Relaxed structures from a DFT study of N on O's site in amorphous In-Ga-Zn oxide (In:Ga:Zn = 2:1:3)

They can include metastable forms and reference structures, such as a clean host or a free molecule. Learned potentials proposed many of the starting structures, and made any amorphous part.

A periodic cell (Ga12In24NO89Zn36, charge +1), relaxed in r2SCAN:
162
Lattice="12.759 0 0 0 12.759 0 0 0 12.759" pbc="T T T"
O 3.025 2.193 0.129
O 10.011 3.637 0.131
Zn 4.567 3.457 0.152
O 7.254 4.64 0.174
Zn 9.222 0.31 0.376
O 5.59 0.61 0.423
Zn 10.618 5.522 0.52
Ga 12.11 9.197 0.536
Zn 1.245 11.624 0.562
O 3.472 4.985 0.7
Zn 11.61 2.603 0.78
Ga 8.337 3.306 0.786
O 10.889 10.574 0.859
Zn 6.468 11.58 0.881
In 1.383 4.996 1.137
O 6.009 7.115 1.233
O 0.919 9.84 1.169
O 5.31 10.024 1.269
O 12.149 4.495 1.442
O 11.471 7.706 1.363
Zn 2.254 8.544 1.353
O 0.896 0.36 1.684
Zn 9.532 7.957 1.737
Zn 2.052 1.844 1.784
Zn 6.304 5.277 1.754
O 9.301 6.045 1.87
O 5.345 3.434 1.986
O 1.623 6.821 2.169
O 9.125 12.486 2.215
In 5.857 1.394 2.386
O 8.057 2.468 2.433
Zn 5.687 8.508 2.504
Ga 10.137 11.004 2.499
Zn 4.266 10.89 2.592
O 11.436 2.031 2.716
O 1.787 3.593 2.737
Zn 12.502 7.354 2.902
O 5.874 12.038 2.876
O 3.659 1.391 2.973
Zn 9.647 1.367 3.047
O 3.51 8.637 2.965
O 9.297 9.435 2.961
Zn 12.611 0.521 3.298
In 3.787 3.614 3.369
Ga 2.968 6.9 3.417
In 11.75 4.033 3.491
O 7.122 5.043 3.631
Ga 8.866 5.707 3.564
O 2.815 11.265 3.677
O 11.317 11.657 3.846
O 4.2 5.645 3.872
O 0.227 8.894 3.982
O 12.28 5.941 4.131
Ga 2.905 0.271 4.238
O 6.485 8.251 4.235
O 6.315 1.526 4.455
O 9.7 4.277 4.479
Zn 6.026 6.376 4.486
In 7.866 3.026 4.602
In 2.149 9.495 4.682
O 1.27 0.939 4.806
O 9.22 6.987 4.808
Ga 11.955 10.109 4.834
In 8.49 8.945 4.866
In 6.182 12.136 4.938
O 9.416 1.445 5.031
O 2.303 7.249 5.104
O 8.045 11.153 5.169
O 12.361 3.277 5.276
O 3.587 3.176 5.436
O 4.114 0.109 5.641
In 9.851 12.149 5.606
In 1.538 3.119 5.787
O 10.408 9.871 5.776
O 0.577 10.824 5.81
In 0.456 6.448 5.879
Zn 10.952 2.251 6.065
Zn 9.923 5.722 6.085
Zn 3.551 5.896 6.053
O 5.559 10.344 6.235
In 5.228 1.977 6.285
O 6.764 3.41 6.338
O 5.373 6.435 6.36
Zn 0.647 12.69 6.413
O 11.504 0.354 6.571
Zn 5.788 8.397 6.552
O 2.811 9.569 6.654
O 1.935 5.144 6.834
O 7.82 8.679 6.94
O 6.388 0.063 7.057
O 11.538 5.705 7.069
O 0.023 8.127 7.129
In 3.857 11.278 7.088
Zn 6.634 5.093 7.19
In 7.423 10.845 7.274
O 8.54 5.543 7.553
O 0.927 2.485 7.663
In 0.991 9.889 7.723
O 9.38 11.552 7.717
Zn 10.421 9.765 7.773
O 10.684 2.81 7.921
O 2.033 12.245 7.861
O 4.434 1.86 8.261
Ga 11.782 7.055 8.27
Zn 8.296 7.385 8.36
Zn 9.34 4.036 8.468
O 5.372 8.248 8.585
O 11.946 10.731 8.611
In 10.96 12.703 8.585
In 2.368 1.447 8.686
O 10.273 8.017 8.749
Zn 5.542 0.263 8.817
Zn 1.911 5.219 8.841
Ga 12.243 2.64 8.894
O 5.704 5.01 8.934
O 4.35 11.186 9.184
O 7.229 10.418 9.267
O 12.625 0.884 9.439
Ga 4.936 6.676 9.381
Zn 4.571 3.438 9.502
O 0.3 6.41 9.45
Ga 5.551 9.793 9.624
O 2.594 3.556 9.711
O 1.715 9.571 9.672
O 3.115 6.518 9.769
O 9.689 0.699 10.069
O 8.708 3.622 10.194
O 6.571 0.245 10.323
O 7.957 6.965 10.318
In 2.31 11.451 10.341
In 8.309 11.87 10.333
O 2.773 0.741 10.586
Zn 11.863 10.494 10.57
N 11.918 3.335 10.671
O 9.871 10.251 10.685
In 7.104 4.833 10.819
In 1.232 7.858 10.792
In 9.911 7.932 10.903
Zn 12.311 5.241 10.964
Ga 9.82 2.41 11.213
O 5.512 3.247 11.204
O 5.455 6.355 11.195
Zn 2.037 2.638 11.319
Zn 12.334 0.626 11.375
O 5.635 9.3 11.363
O 10.751 6.185 11.501
O 12.15 8.755 11.469
O 0.421 11.666 11.459
Zn 6.478 1.577 11.617
O 0.109 2.663 11.669
O 1.22 5.904 11.945
In 3.466 6.256 11.901
In 6.804 7.738 12.139
Zn 3.825 0.463 12.345
O 2.861 8.243 12.271
O 10.837 1.135 12.445
O 8.231 1.85 12.356
Zn 4.145 9.765 12.449
O 3.104 11.402 12.379
O 8.009 11.631 12.49
Zn 9.289 10.234 12.572
O 8.734 8.384 12.704

A periodic cell (Ga12In24NO89Zn36, charge +1), relaxed in HSE06:
162
Lattice="12.759 0 0 0 12.759 0 0 0 12.759" pbc="T T T"
O 3.033 2.176 0.106
O 10.011 3.639 0.133
Zn 4.558 3.452 0.159
O 7.257 4.624 0.179
Zn 9.228 0.307 0.374
O 5.587 0.616 0.44
Zn 10.614 5.523 0.531
Ga 12.104 9.198 0.549
Zn 1.236 11.62 0.546
O 3.459 4.988 0.656
Zn 11.604 2.611 0.781
Ga 8.343 3.3 0.794
O 10.876 10.564 0.872
Zn 6.465 11.591 0.892
In 1.387 5.012 1.129
O 6.032 7.121 1.221
O 0.919 9.837 1.158
Zn 2.247 8.536 1.349
O 5.297 10.038 1.271
O 11.47 7.721 1.39
O 12.161 4.499 1.45
O 0.91 0.354 1.685
Zn 9.528 7.963 1.733
Zn 2.077 1.834 1.77
Zn 6.32 5.28 1.752
O 9.301 6.051 1.882
O 5.323 3.43 2.003
O 1.628 6.818 2.172
O 9.141 12.493 2.212
In 5.818 1.392 2.401
O 8.065 2.482 2.442
Zn 5.698 8.509 2.488
Ga 10.126 11.002 2.507
Zn 4.271 10.889 2.62
O 11.439 2.04 2.717
O 1.809 3.596 2.691
Zn 12.511 7.357 2.921
O 5.866 12.044 2.899
O 3.652 1.386 2.992
O 3.501 8.641 2.967
O 9.273 9.442 2.961
Zn 9.648 1.372 3.055
Zn 12.624 0.531 3.293
In 3.771 3.618 3.378
Ga 2.96 6.914 3.426
In 11.757 4.035 3.494
O 7.122 5.053 3.631
Ga 8.864 5.708 3.569
O 2.823 11.264 3.714
O 4.175 5.647 3.885
O 11.303 11.654 3.854
O 0.228 8.916 3.982
O 12.306 5.929 4.139
O 6.489 8.251 4.227
Ga 2.907 0.271 4.263
O 6.314 1.527 4.45
O 9.699 4.277 4.474
Zn 6.019 6.38 4.49
In 7.864 3.024 4.591
In 2.134 9.505 4.687
O 1.271 0.928 4.821
O 9.215 6.988 4.808
Ga 11.948 10.117 4.839
In 8.487 8.942 4.863
In 6.192 12.144 4.949
O 9.408 1.443 5.033
O 2.289 7.263 5.106
O 8.045 11.155 5.168
O 12.376 3.258 5.262
O 3.565 3.149 5.428
In 9.843 12.15 5.604
O 4.125 0.108 5.657
In 1.531 3.119 5.816
O 10.402 9.859 5.765
O 0.559 10.819 5.83
In 0.458 6.444 5.887
Zn 3.545 5.921 6.042
Zn 10.951 2.248 6.068
Zn 9.921 5.722 6.084
O 5.563 10.354 6.246
In 5.23 1.976 6.272
O 6.75 3.413 6.308
O 5.374 6.436 6.364
Zn 0.633 12.686 6.426
O 11.484 0.348 6.579
Zn 5.804 8.4 6.564
O 2.793 9.585 6.649
O 1.935 5.146 6.827
O 7.829 8.686 6.94
O 6.415 0.072 7.044
O 11.543 5.722 7.062
O 0.032 8.12 7.131
In 3.852 11.272 7.086
Zn 6.633 5.08 7.192
In 7.428 10.846 7.265
O 8.542 5.532 7.553
O 0.94 2.475 7.684
In 0.984 9.876 7.724
O 9.379 11.542 7.691
Zn 10.419 9.755 7.76
O 10.693 2.834 7.915
O 2.045 12.26 7.86
O 4.459 1.866 8.248
Ga 11.792 7.055 8.271
Zn 8.315 7.372 8.357
Zn 9.334 4.029 8.485
O 5.384 8.247 8.594
O 11.938 10.72 8.607
In 10.933 12.679 8.582
In 2.411 1.452 8.663
Zn 5.573 0.261 8.802
Zn 1.926 5.225 8.844
O 10.282 8.005 8.758
Ga 12.235 2.619 8.895
O 5.727 5.013 8.946
O 4.35 11.182 9.166
O 7.218 10.45 9.254
O 12.578 0.865 9.424
Ga 4.958 6.675 9.389
Zn 4.59 3.438 9.508
O 0.31 6.424 9.453
Ga 5.553 9.8 9.615
O 2.615 3.552 9.701
O 1.694 9.577 9.674
O 3.14 6.513 9.764
O 9.671 0.674 10.066
O 8.703 3.62 10.21
O 6.558 0.241 10.337
O 7.959 6.958 10.327
In 2.287 11.459 10.327
In 8.291 11.868 10.351
O 2.757 0.736 10.556
Zn 11.858 10.476 10.564
N 11.942 3.326 10.668
O 9.86 10.231 10.684
In 7.103 4.827 10.838
In 1.22 7.869 10.806
In 9.9 7.921 10.906
Zn 12.308 5.247 10.959
Ga 9.819 2.411 11.223
O 5.524 3.249 11.211
O 5.46 6.355 11.201
Zn 2.037 2.62 11.299
Zn 12.321 0.629 11.357
O 5.641 9.296 11.35
O 0.41 11.67 11.448
O 10.759 6.199 11.514
O 12.156 8.756 11.485
Zn 6.489 1.577 11.628
O 0.108 2.665 11.643
O 1.22 5.923 11.944
In 3.463 6.268 11.882
In 6.804 7.741 12.128
Zn 3.831 0.452 12.324
O 2.862 8.243 12.265
O 3.1 11.4 12.34
O 10.834 1.147 12.433
O 8.238 1.85 12.365
Zn 4.152 9.77 12.436
O 8.011 11.626 12.496
Zn 9.289 10.225 12.565
O 8.728 8.378 12.695

A periodic cell (Ga12In24NO89Zn36, net moment 1 μB), relaxed in r2SCAN:
162
Lattice="12.759 0 0 0 12.759 0 0 0 12.759" pbc="T T T"
Zn 4.644 3.481 0.128
O 3.282 2.084 0.191
O 7.295 4.659 0.162
Zn 9.241 0.26 0.438
O 5.646 0.488 0.48
Zn 10.571 5.519 0.509
O 3.365 4.899 0.558
Zn 1.27 11.59 0.572
Ga 12.035 9.24 0.68
Zn 11.599 2.655 0.757
Ga 8.383 3.342 0.8
O 10.852 10.64 0.964
Zn 6.501 11.496 0.983
In 1.282 4.952 1.053
O 0.952 9.766 1.068
O 6.05 7.07 1.243
O 5.319 9.941 1.288
Zn 2.257 8.453 1.354
Zn 1.842 1.876 1.52
O 12.037 4.607 1.513
O 11.414 7.741 1.484
Zn 6.361 5.247 1.777
Zn 9.464 7.929 1.765
O 1.1 0.162 1.904
O 9.243 6.009 1.871
O 5.384 3.426 1.984
O 1.581 6.758 2.18
O 9.071 12.496 2.281
In 5.723 1.328 2.396
O 8.207 2.575 2.463
Zn 5.681 8.43 2.523
Zn 4.241 10.751 2.626
Ga 10.062 11.004 2.601
O 11.493 2.017 2.7
O 1.697 3.565 2.679
O 5.811 11.956 2.909
O 3.636 1.396 2.985
Zn 9.698 1.382 3.04
Zn 12.494 7.334 2.986
O 3.493 8.574 2.967
O 9.185 9.43 2.964
In 3.709 3.577 3.243
Zn 12.616 0.474 3.321
Ga 2.918 6.85 3.438
In 11.788 4.037 3.521
Ga 8.889 5.684 3.591
O 7.141 5.029 3.661
O 4.176 5.595 3.811
O 2.843 11.177 3.755
O 11.273 11.652 3.909
O 0.213 8.973 3.954
Ga 2.855 0.219 4.163
O 12.271 5.945 4.236
O 6.447 8.197 4.27
O 6.34 1.477 4.41
O 9.732 4.278 4.53
Zn 5.985 6.317 4.488
In 7.871 3.009 4.573
In 2.118 9.44 4.749
O 1.262 0.923 4.798
O 9.263 6.988 4.804
In 8.467 8.917 4.892
Ga 11.96 10.118 4.933
In 6.149 12.086 4.944
O 9.4 1.425 5.015
O 2.3 7.194 5.138
O 8.029 11.122 5.175
O 12.359 3.288 5.328
O 3.628 3.258 5.379
O 4.061 0.115 5.632
In 1.57 3.016 5.692
In 9.822 12.148 5.651
O 10.382 9.892 5.833
O 0.567 10.902 5.875
Zn 10.912 2.23 6.003
Zn 3.569 5.636 5.994
In 0.489 6.394 5.982
Zn 9.981 5.727 6.092
In 5.217 1.961 6.208
O 5.517 10.309 6.226
O 6.775 3.37 6.309
O 5.343 6.339 6.358
Zn 0.646 0.033 6.511
Zn 5.734 8.341 6.525
O 11.46 0.364 6.625
O 2.764 9.545 6.713
O 1.922 4.996 6.807
O 7.751 8.638 6.92
O 6.4 0.021 7.028
O 12.708 8.254 6.972
In 3.822 11.262 7.081
Zn 6.685 5.056 7.158
O 11.536 5.787 7.183
In 7.399 10.805 7.266
O 0.993 2.071 7.457
O 8.571 5.542 7.554
In 0.947 9.94 7.78
O 9.325 11.616 7.755
O 10.662 2.773 7.872
Zn 10.385 9.909 7.854
O 2.037 12.195 7.989
O 4.534 1.83 8.215
Ga 11.723 7.286 8.221
Zn 8.268 7.389 8.363
Zn 9.383 4.045 8.467
Ga 12.359 2.765 8.604
O 5.355 8.169 8.569
In 10.893 0.099 8.654
In 2.501 1.437 8.714
O 10.159 8.145 8.74
O 11.915 10.866 8.702
Zn 5.592 0.212 8.788
O 5.819 4.944 8.93
Zn 1.868 5.013 8.871
O 7.223 10.324 9.246
O 4.381 11.136 9.155
Ga 4.941 6.569 9.329
Zn 4.702 3.372 9.497
N 0.176 4.271 9.488
O 0.141 7.003 9.545
O 12.402 1.221 9.628
O 3.142 6.285 9.642
Ga 5.53 9.719 9.598
O 1.69 9.634 9.722
O 2.759 3.355 9.763
O 9.448 0.693 10.033
O 8.722 3.562 10.174
O 7.967 6.932 10.33
In 2.319 11.477 10.338
O 6.472 0.142 10.388
In 8.217 11.77 10.383
O 2.829 0.704 10.618
O 9.822 10.308 10.732
Zn 11.798 10.663 10.678
In 7.143 4.827 10.81
Zn 12.333 5.498 10.796
In 9.928 7.963 10.908
In 1.105 8.095 10.999
Ga 9.527 2.2 11.225
O 5.621 3.221 11.205
O 5.417 6.325 11.174
Zn 2.153 2.576 11.427
O 5.666 9.278 11.352
O 10.733 6.179 11.502
O 0.419 11.796 11.495
Zn 12.535 0.871 11.556
O 11.985 8.901 11.599
Zn 6.407 1.49 11.674
In 3.363 6.207 11.771
O 1.145 6.061 11.965
In 6.788 7.685 12.129
O 2.891 8.22 12.258
Zn 3.879 0.344 12.401
O 10.764 1.144 12.352
Zn 4.179 9.723 12.447
O 3.113 11.33 12.378
O 8.134 1.804 12.473
O 0.59 2.456 12.565
Zn 9.294 10.206 12.635
O 8.009 11.597 12.556
O 8.729 8.359 12.703
O 10.017 3.614 12.751

A periodic cell (Ga12In24NO89Zn36, net moment 1 μB), relaxed in HSE06:
162
Lattice="12.759 0 0 0 12.759 0 0 0 12.759" pbc="T T T"
Zn 4.632 3.477 0.14
O 3.287 2.068 0.172
O 7.303 4.639 0.166
Zn 9.24 0.255 0.443
O 5.638 0.488 0.494
O 3.354 4.904 0.509
Zn 10.575 5.511 0.514
Zn 1.263 11.582 0.56
Zn 11.612 2.655 0.747
Ga 12.029 9.242 0.686
Ga 8.407 3.34 0.802
O 10.837 10.629 0.974
Zn 6.49 11.501 0.992
In 1.295 4.976 1.056
O 0.944 9.763 1.071
O 6.073 7.068 1.227
Zn 2.251 8.45 1.345
O 5.308 9.948 1.288
Zn 1.845 1.877 1.5
O 12.059 4.61 1.516
O 11.414 7.756 1.502
Zn 6.383 5.242 1.775
Zn 9.464 7.93 1.762
O 1.09 0.167 1.881
O 9.253 6.01 1.882
O 5.361 3.413 2.004
O 1.593 6.763 2.185
O 9.09 12.505 2.285
In 5.65 1.308 2.407
O 8.266 2.622 2.477
Zn 5.705 8.427 2.501
O 1.726 3.574 2.637
Ga 10.053 11.001 2.609
O 11.505 2.028 2.696
Zn 4.236 10.729 2.655
O 5.788 11.95 2.932
O 3.607 1.389 3
Zn 12.5 7.34 2.996
O 3.49 8.583 2.962
O 9.171 9.433 2.967
Zn 9.713 1.389 3.052
Zn 12.633 0.489 3.314
In 3.699 3.577 3.266
Ga 2.917 6.872 3.447
In 11.787 4.043 3.517
Ga 8.888 5.68 3.595
O 7.14 5.038 3.659
O 4.147 5.597 3.839
O 2.833 11.177 3.778
O 11.26 11.648 3.918
O 0.207 8.98 3.972
Ga 2.855 0.213 4.193
O 12.299 5.934 4.233
O 6.456 8.195 4.257
O 6.334 1.475 4.391
O 9.735 4.284 4.535
Zn 5.981 6.321 4.494
In 7.867 3.004 4.557
O 1.263 0.913 4.814
O 9.254 6.989 4.802
In 2.096 9.456 4.758
In 8.466 8.914 4.89
Ga 11.948 10.126 4.938
In 6.163 12.09 4.95
O 9.395 1.425 5.02
O 2.288 7.221 5.139
O 8.033 11.127 5.175
O 12.374 3.266 5.298
O 3.605 3.205 5.372
O 4.076 0.102 5.643
In 1.564 3.016 5.715
In 9.818 12.153 5.652
O 10.375 9.885 5.829
O 0.547 10.897 5.893
Zn 10.909 2.239 6.007
Zn 3.554 5.704 5.996
In 0.483 6.405 5.98
Zn 9.973 5.727 6.094
In 5.22 1.952 6.195
O 5.527 10.317 6.236
O 6.759 3.367 6.273
O 5.349 6.344 6.365
Zn 0.632 0.03 6.519
Zn 5.755 8.345 6.541
O 11.445 0.37 6.637
O 2.751 9.565 6.706
O 1.92 5.011 6.789
O 7.764 8.649 6.921
O 6.422 0.025 7.015
O 12.721 8.252 6.988
In 3.826 11.254 7.082
Zn 6.68 5.034 7.163
O 11.539 5.814 7.168
In 7.408 10.81 7.258
O 1.004 2.08 7.477
O 8.566 5.533 7.557
O 9.328 11.613 7.734
In 0.944 9.938 7.781
Zn 10.385 9.902 7.847
O 10.674 2.814 7.861
O 2.048 12.204 7.982
O 4.553 1.826 8.201
Ga 11.735 7.287 8.231
Zn 8.289 7.377 8.362
Zn 9.376 4.042 8.49
Ga 12.356 2.758 8.611
O 5.365 8.165 8.58
In 10.875 0.082 8.652
In 2.533 1.432 8.693
O 11.907 10.864 8.7
Zn 5.62 0.211 8.779
O 10.17 8.137 8.755
O 5.834 4.941 8.943
Zn 1.882 4.996 8.861
O 4.386 11.133 9.138
O 7.214 10.358 9.235
Ga 4.959 6.564 9.337
Zn 4.713 3.364 9.505
N 0.176 4.268 9.492
O 12.353 1.216 9.619
O 3.164 6.268 9.635
O 0.151 7.013 9.553
Ga 5.535 9.724 9.59
O 2.77 3.338 9.745
O 1.674 9.646 9.72
O 9.435 0.674 10.03
O 8.711 3.551 10.19
O 7.966 6.919 10.341
In 2.296 11.483 10.331
O 6.474 0.149 10.394
In 8.205 11.767 10.402
O 2.815 0.696 10.591
O 9.808 10.299 10.732
Zn 11.79 10.649 10.672
In 7.138 4.815 10.827
Zn 12.349 5.516 10.807
In 9.92 7.95 10.915
In 1.096 8.11 11.001
Ga 9.52 2.183 11.227
O 5.624 3.218 11.215
O 5.418 6.324 11.178
O 5.672 9.271 11.339
Zn 2.156 2.562 11.413
Zn 12.519 0.866 11.543
O 10.738 6.187 11.509
O 0.41 11.792 11.485
O 11.985 8.901 11.608
Zn 6.419 1.49 11.689
In 3.358 6.223 11.751
O 1.15 6.085 11.975
In 6.789 7.684 12.115
O 2.886 8.226 12.245
O 10.752 1.142 12.342
O 3.109 11.326 12.347
Zn 3.881 0.334 12.376
Zn 4.187 9.726 12.434
O 8.141 1.803 12.486
O 0.587 2.44 12.537
Zn 9.29 10.199 12.631
O 8.007 11.591 12.564
O 10.031 3.609 12.747
O 8.723 8.354 12.695

A periodic cell (Ga12In24NO89Zn36, charge -1), relaxed in r2SCAN:
162
Lattice="12.759 0 0 0 12.759 0 0 0 12.759" pbc="T T T"
O 8.615 8.343 0.003
O 0.768 2.983 0.117
Zn 9.312 0.437 0.174
O 3.283 2.053 0.182
Zn 4.641 3.442 0.151
O 7.182 4.678 0.186
O 10.005 3.865 0.276
O 5.716 0.538 0.37
Ga 12.09 9.17 0.508
Zn 1.19 11.611 0.574
O 3.433 4.9 0.678
Zn 10.65 5.757 0.681
Ga 8.306 3.386 0.829
O 10.871 10.56 0.794
Zn 11.721 2.779 0.852
Zn 6.558 11.545 0.873
In 1.306 4.851 1.088
O 5.877 7.085 1.233
O 0.9 9.802 1.152
O 5.341 10.005 1.252
O 11.392 7.751 1.428
Zn 2.202 8.474 1.353
Zn 1.923 1.926 1.608
O 12.048 4.775 1.683
Zn 6.263 5.284 1.803
Zn 9.43 8.02 1.789
O 1.043 0.24 1.851
O 9.167 6.129 1.943
O 5.367 3.429 2.016
O 9.235 12.568 2.029
O 1.597 6.735 2.154
In 5.822 1.368 2.347
Ga 10.14 11.047 2.423
O 8.067 2.521 2.463
Zn 5.622 8.475 2.513
Zn 4.285 10.882 2.552
O 11.456 2.07 2.726
O 5.9 12.015 2.849
O 3.671 1.381 2.939
O 1.739 3.588 2.872
Zn 12.499 7.263 2.903
O 3.488 8.572 2.949
Zn 9.65 1.406 2.981
O 9.233 9.528 2.957
Zn 12.602 0.551 3.3
In 3.756 3.561 3.349
Ga 2.933 6.829 3.405
In 11.707 4.078 3.594
Ga 8.821 5.718 3.635
O 7.09 5.031 3.672
O 2.858 11.212 3.673
O 11.307 11.631 3.797
O 4.19 5.605 3.883
O 0.238 8.87 3.923
Ga 2.875 0.249 4.139
O 6.474 8.224 4.215
O 12.177 6.001 4.277
O 6.275 1.501 4.438
O 9.654 4.273 4.535
Zn 6.001 6.357 4.529
In 7.82 2.995 4.609
In 2.156 9.448 4.673
O 1.279 0.938 4.8
Ga 11.953 10.073 4.774
O 9.182 6.981 4.895
In 8.456 8.941 4.863
In 6.126 12.129 4.922
O 9.38 1.379 4.962
O 2.313 7.214 5.107
O 7.994 11.135 5.145
O 12.309 3.243 5.333
O 3.575 3.19 5.449
In 9.829 12.091 5.541
O 4.061 0.094 5.595
In 1.518 3.074 5.741
O 10.402 9.854 5.735
O 0.586 10.757 5.763
In 0.489 6.422 5.945
Zn 10.899 2.156 6.015
Zn 3.583 5.792 6.04
Zn 9.929 5.681 6.134
O 5.521 10.32 6.226
In 5.163 1.946 6.296
O 6.687 3.39 6.317
Zn 0.7 12.615 6.343
O 11.554 0.241 6.425
O 5.393 6.392 6.399
Zn 5.75 8.373 6.579
O 2.805 9.571 6.658
O 1.953 5.124 6.862
O 7.779 8.668 6.935
O 6.308 0.039 7.043
O 11.543 5.621 7.14
O 12.741 8.116 7.119
In 3.835 11.303 7.088
In 7.387 10.851 7.248
Zn 6.713 5.014 7.275
O 8.614 5.462 7.646
O 0.903 2.598 7.669
Zn 10.425 9.759 7.744
In 0.981 9.865 7.721
O 9.358 11.557 7.669
O 1.992 12.25 7.849
O 10.537 2.364 7.898
O 4.345 1.805 8.284
Ga 11.76 7.03 8.281
Zn 8.3 7.339 8.314
In 11.011 0.022 8.441
O 5.278 8.228 8.584
O 11.948 10.724 8.578
Zn 9.737 4.138 8.728
O 10.24 7.986 8.697
In 2.216 1.452 8.769
Ga 12.154 2.711 8.824
Zn 5.523 0.255 8.866
O 5.627 4.968 8.927
Zn 1.867 5.157 8.876
O 7.172 10.366 9.221
O 4.363 11.226 9.185
O 0.322 6.465 9.433
Ga 4.875 6.638 9.366
O 12.695 1.025 9.476
Zn 4.502 3.369 9.529
Ga 5.491 9.77 9.607
O 1.775 9.572 9.654
O 2.525 3.504 9.836
O 3.073 6.469 9.772
O 6.859 0.356 10.136
N 11.36 3.81 10.096
O 8.586 3.64 10.223
O 7.878 6.941 10.297
In 8.374 11.692 10.276
O 10.232 12.609 10.328
In 2.214 11.455 10.388
Zn 11.678 10.509 10.542
O 2.742 0.707 10.628
O 9.749 9.95 10.686
In 7.008 4.815 10.809
In 1.218 7.887 10.796
Zn 12.304 5.269 10.938
In 9.793 7.842 10.89
Zn 12.016 0.483 11.242
O 5.527 3.186 11.177
O 5.387 6.334 11.188
Ga 10.014 3.038 11.321
O 5.617 9.303 11.352
Zn 2.054 2.582 11.507
O 12.177 8.797 11.45
O 0.326 11.66 11.48
Zn 6.603 1.548 11.563
O 10.774 6.258 11.612
In 3.389 6.202 11.909
O 1.156 5.968 11.95
In 6.718 7.698 12.158
O 10.887 1.526 12.312
O 2.864 8.214 12.281
Zn 3.902 0.35 12.376
O 8.267 1.974 12.391
O 3.078 11.35 12.389
O 8.075 11.656 12.439
Zn 4.128 9.723 12.463
Zn 9.234 10.163 12.58

A periodic cell (Ga12In24NO89Zn36, charge -1), relaxed in HSE06:
162
Lattice="12.759 0 0 0 12.759 0 0 0 12.759" pbc="T T T"
O 8.598 8.332 0.006
O 0.761 3.003 0.095
Zn 9.297 0.446 0.184
O 3.275 2.049 0.162
Zn 4.631 3.44 0.158
O 7.189 4.675 0.195
O 10.011 3.868 0.275
O 5.686 0.528 0.388
Ga 12.085 9.164 0.515
O 3.425 4.908 0.634
Zn 1.17 11.601 0.571
Zn 10.657 5.76 0.698
Zn 11.724 2.777 0.849
Ga 8.316 3.39 0.838
O 10.859 10.54 0.809
Zn 6.54 11.548 0.878
In 1.311 4.854 1.072
O 5.888 7.088 1.231
O 0.897 9.792 1.151
Zn 2.198 8.462 1.345
O 5.316 10.015 1.254
O 11.392 7.754 1.442
Zn 1.923 1.931 1.591
O 12.061 4.775 1.692
O 1.025 0.252 1.823
Zn 6.276 5.284 1.805
Zn 9.428 8.018 1.79
O 5.349 3.417 2.031
O 9.175 6.128 1.96
O 9.26 12.574 2.033
O 1.604 6.728 2.151
In 5.77 1.355 2.356
Ga 10.135 11.043 2.432
O 8.104 2.562 2.488
Zn 5.617 8.475 2.506
Zn 4.279 10.886 2.575
O 11.464 2.081 2.726
O 1.765 3.591 2.825
Zn 12.511 7.263 2.911
O 5.888 12.014 2.872
O 3.658 1.372 2.95
Zn 9.657 1.413 2.989
O 3.478 8.573 2.954
O 9.217 9.531 2.957
Zn 12.617 0.563 3.295
In 3.748 3.559 3.362
Ga 2.923 6.837 3.41
In 11.708 4.082 3.595
Ga 8.817 5.716 3.644
O 7.086 5.043 3.677
O 2.85 11.216 3.698
O 11.3 11.624 3.805
O 4.165 5.604 3.901
O 0.239 8.881 3.926
Ga 2.885 0.251 4.168
O 6.474 8.228 4.213
O 12.202 5.99 4.279
O 6.276 1.5 4.425
O 9.656 4.278 4.541
Zn 5.992 6.363 4.535
In 7.82 2.991 4.6
In 2.142 9.457 4.672
O 1.284 0.929 4.81
Ga 11.949 10.076 4.778
O 9.175 6.984 4.894
In 8.452 8.94 4.859
In 6.145 12.137 4.932
O 9.381 1.373 4.966
O 2.298 7.229 5.106
O 8.001 11.136 5.144
O 12.326 3.229 5.314
O 3.555 3.138 5.438
In 9.829 12.091 5.539
O 4.081 0.083 5.609
O 10.399 9.843 5.724
In 1.516 3.07 5.768
O 0.572 10.748 5.778
In 0.487 6.423 5.948
Zn 10.904 2.151 6.014
Zn 3.572 5.845 6.038
Zn 9.927 5.681 6.134
O 5.534 10.335 6.242
In 5.172 1.938 6.288
O 6.682 3.383 6.294
Zn 0.694 12.607 6.348
O 11.545 0.235 6.432
O 5.394 6.398 6.406
Zn 5.774 8.38 6.591
O 2.793 9.584 6.647
O 1.954 5.127 6.85
O 7.794 8.678 6.934
O 6.35 0.058 7.025
O 11.55 5.642 7.131
O 12.752 8.111 7.12
In 3.834 11.292 7.088
In 7.401 10.858 7.242
Zn 6.711 4.995 7.274
O 8.613 5.454 7.644
O 9.368 11.552 7.641
O 0.913 2.586 7.683
Zn 10.427 9.749 7.728
In 0.98 9.853 7.719
O 2.005 12.263 7.843
O 10.536 2.374 7.892
O 4.366 1.805 8.275
Ga 11.771 7.034 8.282
Zn 8.32 7.329 8.31
In 11.008 12.752 8.436
O 5.297 8.227 8.594
O 11.949 10.706 8.574
Zn 9.724 4.113 8.727
O 10.249 7.976 8.706
Zn 5.558 0.243 8.846
In 2.251 1.454 8.75
Ga 12.149 2.697 8.821
O 5.654 4.97 8.942
Zn 1.885 5.168 8.871
O 7.181 10.388 9.21
O 4.392 11.229 9.154
O 0.338 6.489 9.432
Ga 4.903 6.638 9.375
O 12.66 1.008 9.456
Zn 4.52 3.367 9.531
Ga 5.507 9.777 9.597
O 1.767 9.587 9.651
O 2.54 3.5 9.819
O 3.102 6.464 9.761
N 11.378 3.821 10.083
O 6.863 0.35 10.15
O 8.595 3.645 10.254
O 7.874 6.931 10.305
In 8.36 11.683 10.304
O 10.228 12.552 10.312
In 2.159 11.467 10.391
Zn 11.652 10.495 10.538
O 2.708 0.7 10.606
O 9.73 9.918 10.698
In 7.011 4.808 10.831
In 1.213 7.905 10.804
Zn 12.301 5.298 10.927
In 9.765 7.824 10.896
Zn 11.986 0.481 11.224
O 5.534 3.189 11.184
O 5.393 6.336 11.196
Ga 10.052 3.078 11.318
O 5.625 9.304 11.34
Zn 2.048 2.591 11.492
O 12.194 8.806 11.463
O 0.298 11.664 11.482
Zn 6.599 1.544 11.576
O 10.777 6.276 11.625
O 1.165 5.988 11.943
In 3.385 6.214 11.888
In 6.709 7.701 12.159
O 10.864 1.544 12.284
O 2.866 8.217 12.271
Zn 3.882 0.345 12.361
O 8.228 1.963 12.447
Zn 4.13 9.734 12.442
O 3.059 11.348 12.357
O 8.072 11.644 12.452
Zn 9.229 10.148 12.587
